Relaxed surfaces of ZrVZn4 (P63mc)

Miller indices refer to the conventional cell with roughly a = 5.1 Å, c = 8.3 Å. A slab's termination, or an adsorbate's site, needn't be the most stable one. Unless it was free, the lattice is the bulk crystal's, which may come from another functional.

A (0001) slab (4 V, 16 Zn and 4 Zr atoms, net moment 11.6 μB), relaxed in r2SCAN with the first 8 atoms held:
24
Lattice="5.0671 0 0 -2.5335 4.3882 0 0 0 29.9415" pbc="T T F"
V 0 2.925 13.112
Zn 0 0 13.696
Zr 2.534 1.463 14.201
Zn 0 1.501 15.741
Zn -1.234 3.638 15.741
Zn 1.234 3.638 15.741
V 2.534 1.463 17.233
Zn 0 0 17.817
Zn 0 1.44 7.469
Zn -1.287 3.668 7.469
Zn 1.287 3.668 7.469
V 2.534 1.463 8.98
Zn 0 0 9.601
Zr 0 2.925 9.969
Zn 1.301 0.751 11.622
Zn 3.766 0.751 11.622
Zn 2.534 2.886 11.622
Zr 0 2.925 18.319
Zn 1.29 0.745 19.871
Zn 3.777 0.745 19.871
Zn 2.534 2.898 19.871
V 0 2.925 21.355
Zn 0 0 22.081
Zr 2.534 1.463 22.292

A (0001) slab (4 V, 16 Zn and 4 Zr atoms, net moment 13.4 μB), relaxed in r2SCAN with the first 8 atoms held:
24
Lattice="5.0671 0 0 -2.5335 4.3882 0 0 0 29.9897" pbc="T T F"
Zn 0 0 12.204
Zr 2.534 1.463 12.709
Zn 0 1.501 14.249
Zn -1.234 3.638 14.249
Zn 1.234 3.638 14.249
V 2.534 1.463 15.741
Zn 0 0 16.325
Zr 0 2.925 16.829
V 2.534 1.463 7.813
Zn 0 0 7.892
Zr 0 2.925 8.499
Zn 1.284 0.741 10.114
Zn 3.783 0.741 10.114
Zn 2.534 2.906 10.114
V 0 2.925 11.631
Zn 1.304 0.753 18.377
Zn 3.763 0.753 18.377
Zn 2.534 2.882 18.377
V 0 2.925 19.797
Zn 0 0 20.423
Zr 2.534 1.463 21.061
Zn 0 1.486 22.541
Zn -1.247 3.645 22.541
Zn 1.247 3.645 22.541

A (10-10) slab (6 V, 24 Zn and 6 Zr atoms, net moment 18.2 μB), relaxed in r2SCAN:
36
Lattice="5.0671 0 0 0 8.2408 0 0 0 26.7775" pbc="T T F"
Zn 2.534 6.271 7.374
Zr 0 4.727 7.671
V 0 7.604 7.81
Zn 1.206 2.051 8.154
Zn 3.861 2.051 8.154
Zn 2.534 0.054 8.927
Zn 2.534 4.097 8.934
Zn 1.262 6.175 9.781
Zn 3.805 6.175 9.781
Zr 0 0.509 10.441
Zn 2.534 2.061 10.48
V 0 3.599 10.45
Zr 2.534 4.636 11.927
Zn 0 6.188 11.906
V 2.534 7.671 11.931
Zn 1.298 2.052 12.625
Zn 3.77 2.052 12.625
Zn 0 0.014 13.391
Zn 0 4.134 13.386
Zn 1.298 6.172 14.153
Zn 3.77 6.172 14.153
V 2.534 3.551 14.846
Zr 2.534 0.516 14.85
Zn 0 2.068 14.871
Zr 0 4.629 16.336
Zn 2.534 6.181 16.298
V 0 7.719 16.327
Zn 1.262 2.055 16.996
Zn 3.805 2.055 16.996
Zn 2.534 8.217 17.843
Zn 2.534 4.174 17.85
Zn 1.206 6.171 18.624
Zn 3.861 6.171 18.624
V 0 3.484 18.968
Zr 0 0.607 19.106
Zn 2.534 2.151 19.403

A (10-11) slab (6 V, 24 Zn and 6 Zr atoms, net moment 17.9 μB), relaxed in r2SCAN with the first 12 atoms held:
36
Lattice="5.0671 0 0 2.5335 9.3364 0 0 0 26.036" pbc="T T F"
Zr 2.534 0.663 11.373
Zr 5.067 4.988 12.019
Zn 5.067 2.04 12.064
Zn 2.534 8.867 12.427
V 2.534 3.34 12.798
Zn 2.534 6.329 12.776
V 5.067 7.664 13.444
Zn 1.299 0.983 14.051
Zn 3.768 0.983 14.051
Zn 5.067 3.167 14.364
Zn 3.768 5.325 14.663
Zn 6.367 5.325 14.663
Zr 5.067 2.704 7.748
Zn 2.534 4.14 8.047
Zr 2.534 6.986 8.28
Zn 2.534 1.507 8.484
Zn 5.067 8.334 8.725
V 5.067 5.369 8.984
V 5.067 0.357 9.604
Zn 1.254 3.027 10.194
Zn 3.814 3.027 10.194
Zn 2.534 5.221 10.497
Zn 3.838 7.407 10.774
Zn 6.296 7.407 10.774
Zr 2.534 7.931 15.312
Zr 2.534 2.934 15.922
Zn 5.067 9.316 15.93
Zn 5.067 6.793 16.308
V 5.067 1.32 16.641
Zn 5.067 4.322 16.707
V 2.534 5.675 17.148
Zn 3.764 8.198 17.978
Zn 6.37 8.198 17.978
Zn 2.534 0.998 18.242
Zn 1.266 3.193 18.483
Zn 3.801 3.193 18.483

A (20-21) slab (10 V, 40 Zn and 10 Zr atoms, net moment 30.9 μB), relaxed in r2SCAN with the first 20 atoms held:
60
Lattice="5.0671 0 0 2.5335 17.0559 0 0 0 25.1181" pbc="T T F"
V 5.067 6.667 10.754
Zn 2.534 2.873 11.257
Zr 2.534 16.058 11.74
Zn 3.833 9.024 12.118
Zn 6.301 9.024 12.118
Zr 5.067 11.7 12.094
Zn 2.534 0.481 12.173
Zn 2.534 6.855 12.317
V 5.067 1.932 12.521
Zn 1.234 4.656 12.508
Zn 3.833 4.656 12.508
Zn 2.534 13.198 12.454
V 5.067 14.63 12.874
Zn 2.534 10.837 13.378
Zr 5.067 6.966 13.861
Zr 2.534 2.608 14.214
Zn 3.833 16.987 14.239
Zn 6.301 16.987 14.239
Zn 2.534 8.444 14.293
Zn 2.534 14.818 14.438
Zr 2.534 0.173 7.669
Zn 5.067 1.592 7.835
Zn 3.762 10.159 7.838
Zn 6.372 10.159 7.838
Zr 2.534 12.84 7.99
Zn 5.067 7.906 8.075
Zn 5.067 14.457 8.089
Zn 1.255 5.694 8.171
Zn 3.812 5.694 8.171
V 2.534 3.042 8.488
V 2.534 15.781 8.69
Zn 5.067 11.995 9.053
Zr 2.534 8.054 9.521
Zr 5.067 3.732 9.929
Zn 1.224 1.073 10.014
Zn 3.844 1.073 10.014
Zn 5.067 9.556 10.032
Zn 5.067 15.952 10.219
Zn 2.534 5.251 10.303
V 2.534 11.063 10.393
Zn 3.778 13.747 10.374
Zn 6.356 13.747 10.374
Zn 5.067 4.063 14.55
V 5.067 9.964 14.517
Zn 3.851 12.614 14.641
Zn 6.284 12.614 14.641
V 2.534 5.584 14.908
Zn 5.067 1.667 15.607
Zr 5.067 14.966 16.043
Zr 2.534 10.609 16.305
Zn 1.297 7.856 16.424
Zn 3.77 7.856 16.424
V 2.534 0.897 16.488
Zn 5.067 5.684 16.495
Zn 2.534 16.367 16.619
Zn 1.304 3.537 16.762
Zn 3.763 3.537 16.762
V 2.534 13.534 16.843
Zn 5.067 12.191 16.901
Zn 5.067 9.762 17.35

A (11-20) slab (10 V, 40 Zn and 10 Zr atoms, net moment 30.7 μB), relaxed in r2SCAN:
60
Lattice="8.2408 0 0 0 8.7764 0 0 0 27.6022" pbc="T T F"
Zn 1.999 3.821 7.525
Zn 6.12 4.956 7.525
Zn 2.072 1.473 8.577
Zn 6.192 7.303 8.577
Zn 8.207 0.018 8.706
Zn 4.086 8.758 8.706
Zr 4.597 2.922 8.813
Zr 0.476 5.854 8.813
V 7.751 3.041 8.902
V 3.631 5.735 8.902
Zn 6.173 0.779 9.911
Zn 2.053 7.998 9.911
Zn 2.087 3.595 10.018
Zn 6.207 5.181 10.018
Zr 0.539 1.436 11.193
Zr 4.66 7.34 11.193
V 3.601 1.49 11.295
Zn 6.187 2.879 11.276
Zn 0.026 4.376 11.308
Zn 4.146 4.4 11.308
Zn 2.066 5.898 11.276
V 7.721 7.287 11.295
Zn 6.196 0.73 12.466
Zn 2.076 8.046 12.466
Zn 2.06 3.624 12.583
Zn 6.181 5.153 12.583
Zn 0.025 0.009 13.801
Zn 2.06 1.483 13.801
Zr 4.661 2.916 13.801
V 7.693 2.916 13.801
Zr 0.541 5.86 13.801
V 3.572 5.86 13.801
Zn 6.18 7.294 13.801
Zn 4.145 8.767 13.801
Zn 2.06 3.624 15.019
Zn 6.181 5.153 15.019
Zn 6.196 0.73 15.136
Zn 2.076 8.046 15.136
V 3.601 1.49 16.307
Zn 6.187 2.879 16.326
Zn 0.026 4.376 16.295
Zn 4.146 4.4 16.295
Zn 2.066 5.898 16.326
V 7.721 7.287 16.307
Zr 0.539 1.436 16.409
Zr 4.66 7.34 16.409
Zn 2.087 3.595 17.584
Zn 6.207 5.181 17.584
Zn 6.173 0.779 17.692
Zn 2.053 7.998 17.692
V 7.751 3.041 18.7
V 3.631 5.735 18.7
Zr 4.597 2.922 18.79
Zr 0.476 5.854 18.79
Zn 8.207 0.018 18.896
Zn 4.086 8.758 18.896
Zn 2.072 1.473 19.025
Zn 6.192 7.303 19.025
Zn 1.999 3.821 20.077
Zn 6.12 4.956 20.077

A (11-22) slab (10 V, 40 Zn and 10 Zr atoms, net moment 30.7 μB), relaxed in r2SCAN with the first 22 atoms held:
60
Lattice="8.7764 0 0 0 9.674 0 0 0 24.9843" pbc="T T F"
Zn 0 0.874 10.746
Zn 8.026 3.296 10.709
Zn 4.388 5.711 10.746
Zn 5.138 8.133 10.709
Zn 3.638 3.262 10.765
Zn 0.75 8.099 10.765
Zr 5.851 1.304 11.01
Zr 7.314 6.141 11.01
Zn 1.501 2.616 11.816
Zn 2.888 7.453 11.816
V 5.851 3.886 12.598
V 7.314 8.723 12.598
Zn 8.026 1.935 12.923
Zn 3.638 1.969 12.868
Zn 0 4.384 12.904
Zn 0.75 6.806 12.868
Zn 5.138 6.772 12.923
Zn 4.388 9.221 12.904
Zr 2.925 4.814 13.168
Zr 1.463 9.651 13.168
Zn 5.889 1.289 13.975
Zn 7.276 6.126 13.975
Zn 2.966 0.434 7.651
Zn 1.422 5.271 7.651
Zn 4.443 2.197 8.54
Zn 8.029 4.565 8.481
Zn 3.662 4.661 8.461
Zn 8.722 7.034 8.54
Zn 5.136 9.402 8.481
Zn 0.726 9.498 8.461
V 7.345 1.742 8.573
V 5.819 6.579 8.573
Zr 1.487 2.608 8.878
Zr 2.901 7.445 8.878
Zn 5.888 3.955 9.572
Zn 7.276 8.792 9.572
V 2.872 0.368 10.564
V 1.516 5.205 10.564
V 1.503 2.548 14.797
V 2.886 7.385 14.797
Zn 8.032 0.638 15.032
Zn 4.389 3.072 15.041
Zn 5.133 5.475 15.032
Zn 8.775 7.909 15.041
Zn 3.633 0.582 15.092
Zn 0.755 5.419 15.092
Zr 7.322 3.49 15.357
Zr 5.842 8.327 15.357
Zn 2.897 4.801 16.253
Zn 1.491 9.638 16.253
V 5.832 1.287 16.725
V 7.333 6.124 16.725
Zn 8.705 1.763 17.234
Zn 4.459 6.6 17.234
Zr 2.901 2.188 17.317
Zn 5.313 4.052 17.302
Zn 0.639 4.173 17.301
Zr 1.487 7.025 17.317
Zn 7.851 8.889 17.302
Zn 3.749 9.01 17.301

A (10-13) slab (10 V, 40 Zn and 10 Zr atoms, net moment 32.2 μB), relaxed in r2SCAN with the first 19 atoms held:
60
Lattice="5.0671 0 0 2.5335 15.5312 0 0 0 26.4145" pbc="T T F"
Zn 3.768 13.544 11.163
Zn 6.367 13.544 11.163
V 2.534 0.648 11.274
Zn 5.067 4.554 11.929
Zn 2.534 8.103 12.157
Zn 5.067 11.636 12.358
Zr 2.534 15.517 12.972
Zn 1.299 2.646 13.124
Zn 3.768 2.646 13.124
V 2.534 5.314 13.214
Zn 5.067 14.009 13.321
Zr 5.067 7.131 13.36
Zn 3.833 9.824 13.492
Zn 6.301 9.824 13.492
V 2.534 12.459 13.602
Zn 2.534 0.835 14.258
Zn 5.067 4.384 14.485
Zn 2.534 7.916 14.686
Zr 5.067 11.797 15.301
Zn 2.534 15.2 7.526
Zn 2.534 3.707 7.824
Zn 3.833 10.17 8.339
Zn 6.302 10.17 8.339
Zr 5.067 7.478 8.445
Zn 2.534 5.973 8.595
Zn 1.278 1.691 8.666
Zn 3.789 1.691 8.666
Zr 5.067 14.505 8.666
V 2.534 12.804 8.821
V 5.067 4.405 9.088
Zn 2.534 8.308 9.517
Zn 5.067 11.824 9.775
Zn 2.534 15.396 10.064
Zr 2.534 3.677 10.62
Zn 1.244 6.365 10.791
Zn 3.823 6.365 10.791
Zn 5.067 2.195 10.946
V 5.067 8.957 10.896
Zr 2.534 10.835 10.949
Zn 3.757 14.445 15.416
Zn 6.377 14.445 15.416
V 5.067 1.546 15.542
Zn 2.534 10.29 15.656
Zr 2.534 3.417 15.77
Zn 1.284 6.124 15.816
Zn 3.783 6.124 15.816
V 5.067 8.743 15.846
Zn 2.534 12.65 16.719
Zn 2.534 0.613 16.906
Zn 5.067 4.22 17.124
Zr 2.534 8.102 17.619
V 5.067 13.456 17.601
Zn 3.813 10.831 17.89
Zn 6.321 10.831 17.89
Zr 2.534 15.263 17.88
V 2.534 5.129 18.018
Zn 5.067 6.583 18.057
Zn 1.246 2.357 18.198
Zn 3.821 2.357 18.198
Zn 5.067 8.905 18.793

A (10-12) slab (8 V, 32 Zn and 8 Zr atoms, net moment 25.4 μB), relaxed in r2SCAN with the first 19 atoms held:
48
Lattice="5.0671 0 0 0 12.039 0 0 0 26.5879" pbc="T T F"
Zn 0 5.961 11.017
Zn 2.534 2.456 11.504
Zn 0 8.476 11.504
Zn 0 10.969 11.967
V 2.534 7.01 12.079
Zn 1.234 4.403 12.48
Zn 3.833 4.403 12.48
Zr 0 1.735 12.873
V 2.534 11.963 13.08
Zn 1.299 9.328 13.508
Zn 3.768 9.328 13.508
Zr 0 6.688 13.874
Zn 2.534 2.762 14.021
Zn 2.534 5.277 14.507
Zn 0 11.296 14.507
Zn 2.534 7.77 14.971
V 0 3.811 15.083
Zn 1.299 1.204 15.484
Zn 3.768 1.204 15.484
Zn 1.215 3.699 7.474
Zn 3.852 3.699 7.474
Zr 0 1.046 7.992
Zn 2.534 9.369 8.108
Zn 2.534 11.723 8.429
Zn 0 5.634 8.491
Zn 2.534 2.141 8.913
V 0 10.283 9.225
Zn 1.28 7.614 9.397
Zn 3.787 7.614 9.397
Zr 2.534 4.944 9.774
V 0 3.006 10.141
Zn 1.245 0.481 10.514
Zn 3.822 0.481 10.514
Zr 2.534 9.861 10.862
Zr 2.534 10.589 15.93
V 0 8.719 16.078
Zn 1.221 6.083 16.475
Zn 3.846 6.083 16.475
Zr 2.534 3.476 16.936
Zn 0 11.652 17.116
Zn 0 2.139 17.552
Zn 2.534 8.085 17.558
V 2.534 0.61 17.848
Zn 0 4.543 18.207
Zn 1.239 10.021 18.529
Zn 3.828 10.021 18.529
Zr 0 7.351 18.731
V 2.534 5.716 18.814

A (11-21) slab (10 V, 40 Zn and 10 Zr atoms, net moment 31.4 μB), relaxed in r2SCAN with the first 21 atoms held:
60
Lattice="8.7764 0 0 4.3882 8.6215 0 0 0 27.0771" pbc="T T F"
V 2.925 1.911 11.571
Zn 8.776 2.47 11.743
Zr 5.851 2.952 11.891
Zn 5.138 0.123 12.312
Zn 10.277 4.424 12.343
Zn 0.75 0.104 12.375
V 5.851 5.85 12.782
Zn 8.776 6.408 12.953
Zr 11.702 6.89 13.102
Zn 3.638 4.061 13.523
Zn 8.026 4.042 13.585
Zn 7.276 8.362 13.554
V 7.314 1.167 13.993
Zn 4.388 1.725 14.164
Zr 1.463 2.207 14.312
Zn 5.138 8 14.734
Zn 5.889 3.679 14.765
Zn 9.527 7.981 14.796
V 10.239 5.105 15.203
Zn 4.388 5.664 15.375
Zr 7.314 6.146 15.523
Zn 9.336 1.497 7.563
Zn 10.211 5.983 7.598
Zn 8.687 7.83 8.089
V 5.803 7.467 8.204
Zr 11.646 8.323 8.361
Zn 2.905 1.262 8.595
Zn 8.026 5.386 8.573
Zn 3.664 5.567 8.581
Zn 4.406 3.18 9.235
V 7.405 2.643 9.326
Zr 10.271 3.682 9.447
Zn 5.893 5.109 9.8
Zn 5.134 0.878 9.86
Zn 0.793 0.879 9.958
V 10.306 6.633 10.48
Zn 4.4 7.118 10.554
Zr 7.33 7.611 10.62
Zn 7.262 0.479 11.143
Zn 3.643 4.759 11.13
Zn 8.04 4.82 11.064
Zn 8.011 3.306 15.948
Zn 11.643 7.603 15.947
Zn 3.614 3.284 16.037
V 2.859 0.464 16.377
Zn 8.766 0.999 16.527
Zr 5.813 1.456 16.792
Zn 5.179 7.243 17.158
Zn 10.257 2.973 17.309
Zn 9.54 7.204 17.269
V 5.815 4.425 17.504
Zn 8.687 4.886 17.812
Zr 2.94 5.4 17.874
Zn 7.835 2.494 18.513
Zn 3.757 2.627 18.499
Zn 7.293 6.827 18.532
V 11.851 8.332 18.576
Zn 4.359 0.234 18.95
Zr 1.507 0.676 18.965
Zn 4.989 6.425 19.523

A (21-30) slab (14 V, 56 Zn and 14 Zr atoms, net moment 43.4 μB), relaxed in r2SCAN:
84
Lattice="8.2408 0 0 0 13.4062 0 0 0 27.6587" pbc="T T F"
Zn 6.136 9.45 7.592
Zn 1.976 8.305 7.798
Zn 6.081 11.959 8.248
Zn 8.158 13.319 8.184
Zr 0.506 10.568 8.675
V 3.64 10.399 8.764
Zn 6.04 0.956 9.06
Zr 4.591 7.688 9.202
Zn 2.064 6.214 9.269
V 7.763 7.817 9.267
Zn 2.185 12.982 9.266
Zn 4.087 4.792 9.69
Zn 8.217 4.793 9.689
Zn 6.187 3.331 9.847
Zn 6.216 10.131 9.991
Zr 0.492 1.866 10.232
Zn 2.094 8.57 10.277
V 3.655 1.916 10.407
Zn 6.179 5.785 10.673
Zr 4.659 12.489 10.74
V 7.718 12.428 10.929
Zn 2.042 4.222 10.968
Zn 2.079 11.091 11.033
Zn 0.036 9.58 11.389
Zn 4.15 9.597 11.393
Zn 6.211 1.463 11.562
Zn 6.192 8.093 11.633
Zn 2.079 0 11.825
Zr 0.546 6.678 11.833
V 3.609 6.731 11.92
Zr 4.652 3.826 12.387
V 7.71 3.793 12.478
Zn 6.181 10.575 12.501
Zn 2.055 2.434 12.718
Zn 2.068 9.079 12.775
Zn 0.026 0.972 13.018
Zn 4.147 0.965 13.033
Zn 6.202 6.193 13.194
Zn 6.174 12.914 13.298
Zn 2.062 4.762 13.467
Zr 0.554 11.51 13.545
V 3.57 11.499 13.558
Zr 4.674 8.599 14.114
V 7.69 8.61 14.101
Zn 6.182 1.941 14.191
Zn 2.053 7.195 14.361
Zn 2.082 0.51 14.464
Zn 0.026 5.738 14.626
Zn 4.146 5.731 14.641
Zn 6.175 4.269 14.941
Zn 6.189 11.03 14.884
V 3.589 2.91 15.181
Zn 2.06 9.535 15.157
Zr 0.531 2.877 15.272
V 7.729 13.378 15.739
Zr 4.666 0.025 15.826
Zn 6.199 6.703 15.834
Zn 2.071 12.016 16.025
Zn 2.09 5.24 16.096
Zn 0.03 10.512 16.266
Zn 4.156 10.53 16.27
Zn 6.199 9.018 16.626
Zn 6.162 2.481 16.69
V 3.597 7.681 16.73
Zr 0.539 7.62 16.919
Zn 2.059 0.918 16.986
V 7.775 4.787 17.251
Zr 4.612 4.837 17.426
Zn 6.215 11.54 17.381
Zn 2.095 9.978 17.667
Zn 2.066 3.372 17.812
Zn 4.097 1.91 17.969
Zn 8.207 1.911 17.969
Zn 6.184 0.489 18.39
Zn 6.305 7.127 18.393
V 3.643 12.292 18.392
Zr 0.471 12.421 18.457
Zn 1.92 5.748 18.598
V 7.76 9.71 18.894
Zr 4.627 9.541 18.983
Zn 1.96 8.151 19.411
Zn 4.037 6.79 19.475
Zn 6.096 11.804 19.861
Zn 2.015 10.659 20.066

A (11-23) slab (12 V, 48 Zn and 12 Zr atoms, net moment 37 μB), relaxed in r2SCAN with the first 29 atoms held:
72
Lattice="8.7764 0 0 4.3882 11.2107 0 0 0 26.2545" pbc="T T F"
Zr 7.314 4.726 11.112
Zn 1.501 1.112 11.225
Zn 5.138 6.739 11.201
Zn 9.527 6.695 11.249
V 11.702 8.673 11.305
Zn 8.776 9.102 11.701
Zr 5.851 9.473 12.043
Zn 3.638 0.275 12.132
Zn 8.026 0.231 12.18
V 5.851 2.209 12.236
Zn 2.888 5.858 12.156
Zn 8.776 2.638 12.632
Zr 2.925 3.009 12.974
Zn 5.138 4.977 13.111
Zn 9.527 5.022 13.063
Zn 10.277 10.605 13.087
V 7.314 6.955 13.167
Zn 4.388 7.384 13.563
Zr 10.239 7.755 13.905
Zn 7.276 4.141 14.018
Zn 8.026 9.724 14.042
Zn 12.414 9.768 13.994
V 1.463 0.491 14.099
Zn 4.388 0.92 14.495
Zr 7.314 1.291 14.836
Zn 5.138 3.304 14.925
Zn 5.889 8.887 14.949
Zn 9.527 3.26 14.974
V 2.925 5.237 15.03
Zn 10.207 4.484 7.639
Zn 4.231 1.13 8.08
Zn 3.674 3.74 8.3
Zr 1.47 1.726 8.447
Zn 8.041 3.763 8.405
Zn 11.745 9.239 8.515
V 5.836 5.608 8.805
Zn 8.761 6.129 8.841
Zn 5.876 2.813 9.221
Zn 5.148 8.381 9.206
Zn 9.475 8.555 9.215
Zr 2.898 6.401 9.267
V 7.32 10.47 9.634
Zn 4.448 10.781 9.786
Zr 10.256 11.184 10.146
Zn 8.014 1.984 10.227
Zn 7.279 7.629 10.204
Zn 3.669 1.979 10.365
V 1.528 3.852 10.479
Zn 4.389 4.336 10.769
Zn 8.783 5.677 15.423
Zn 2.884 2.423 15.843
Zr 5.842 6.025 15.796
Zn 8.037 8.043 15.845
Zn 3.629 7.978 15.886
V 10.292 9.941 15.934
Zn 4.386 10.454 16.299
V 7.332 3.569 16.724
Zr 7.33 10.817 16.732
Zn 5.199 1.611 16.913
Zn 0.687 1.656 16.929
Zn 10.272 7.129 16.925
Zn 4.384 4.006 17.345
Zr 10.28 4.337 17.553
V 5.814 8.346 17.631
Zn 7.84 6.193 17.813
Zn 3.758 6.355 17.834
Zn 7.33 0.771 17.924
Zn 8.692 8.688 18.224
Zr 11.699 9.138 18.365
V 2.899 1.825 18.461
Zn 9.505 11.009 18.617
Zn 5.295 10.948 18.69

A (20-23) slab (12 V, 48 Zn and 12 Zr atoms, net moment 39 μB), relaxed in r2SCAN with the first 28 atoms held:
72
Lattice="5.0671 0 0 2.5335 21.0939 0 0 0 26.2025" pbc="T T F"
Zr 5.067 15.114 11.381
Zn 2.534 3.717 11.638
V 2.534 8.306 11.559
Zr 5.067 20.16 11.667
V 2.534 13.351 11.845
Zn 1.234 5.783 12.328
Zn 3.833 5.783 12.328
Zn 2.534 16.294 12.372
Zn 2.534 18.853 12.495
Zn 5.067 0.293 12.599
Zn 1.299 10.804 12.643
Zn 3.768 10.804 12.643
Zr 5.067 3.198 13.096
V 5.067 17.483 13.274
Zr 5.067 8.243 13.381
Zn 5.067 12.894 13.352
V 2.534 1.435 13.559
Zn 3.768 14.96 14.042
Zn 6.367 14.96 14.042
Zn 2.534 4.378 14.086
Zn 2.534 6.936 14.21
Zn 2.534 9.47 14.313
Zn 3.833 19.982 14.357
Zn 6.301 19.982 14.357
Zr 2.534 12.376 14.81
V 5.067 5.567 14.988
Zn 5.067 0.978 15.067
Zr 2.534 17.421 15.096
Zn 1.217 4.382 7.457
Zn 3.85 4.382 7.457
Zn 5.067 6.431 8.23
Zr 5.067 1.841 8.345
Zn 1.313 8.516 8.896
Zn 3.754 8.516 8.896
Zn 2.534 0.546 8.986
Zn 5.067 19.266 9.009
Zn 2.534 3.04 9.115
Zn 3.76 13.568 9.192
Zn 6.374 13.568 9.192
Zr 2.534 5.91 9.57
Zn 2.534 15.614 9.946
Zr 2.534 10.971 9.987
V 2.534 20.325 9.974
V 5.067 4.067 10.208
Zn 3.813 17.713 10.535
Zn 6.321 17.713 10.535
Zn 5.067 7.105 10.667
Zn 5.067 9.693 10.74
Zn 1.243 1.627 10.931
Zn 3.824 1.627 10.931
Zn 5.067 12.241 10.853
V 5.067 10.561 15.247
Zn 1.281 3.023 15.735
Zn 3.786 3.023 15.735
Zn 5.067 13.62 15.874
Zn 5.067 16.187 15.942
Zn 1.221 7.993 16.041
Zn 3.846 7.993 16.041
Zn 5.067 18.662 16.216
V 2.534 14.7 16.445
Zr 2.534 0.466 16.575
Zr 2.534 5.458 16.844
Zn 2.534 10.125 16.825
V 2.534 19.913 16.751
Zn 3.825 12.18 17.472
Zn 6.309 12.18 17.472
Zn 5.067 1.521 17.698
Zn 5.067 4.183 17.702
Zn 5.067 6.689 17.953
V 2.534 2.888 18.113
Zr 5.067 9.561 18.081
V 2.534 7.955 18.402
